Relaxed point defects in Sn3Ni20B6 (Fm-3m)

Each is one defect in a periodic cell, named by the atoms that it adds and removes. Nearby atoms may have rearranged, and its site needn't be the most stable one. Unless it was free, the lattice is the bulk crystal's, which may come from another functional.

One interstitial N atom (B6NNi20Sn3), relaxed in r2SCAN with the lattice free:
30
Lattice="-5.2713 5.3412 0.0395 5.3531 0.1213 5.3544 0.0415 5.343 -5.2736" pbc="T T T"
Ni -1.748 5.349 -3.479
Ni 0.041 7.213 -3.452
Ni 0.091 3.538 -3.423
Sn -2.648 8.021 -2.7
B 0.088 5.326 -2.391
Ni -3.429 5.351 -1.797
Ni -1.658 10.71 -1.709
Ni -1.227 6.406 -1.275
Ni -1.176 4.041 -1.224
Ni 1.284 4.14 -1.195
Ni 1.292 6.579 -1.185
N -0.668 8.019 -0.724
B 0.049 2.939 0.001
Ni -3.374 3.538 0.042
B -2.342 5.325 0.04
B 2.446 5.433 0.031
Ni -3.403 7.212 -0.006
Sn -5.211 5.346 0.053
Ni 3.449 3.705 0.212
B 0.318 7.9 0.271
Ni -1.146 4.139 1.235
Ni 1.267 4.167 1.217
Ni -1.136 6.578 1.244
Ni 1.34 6.59 1.291
Ni -3.397 5.416 1.867
B 0.081 5.434 2.396
Sn 2.737 2.709 2.69
Ni 0.264 3.706 3.399
Ni 0.096 7.241 3.557
Ni 3.563 1.898 5.32
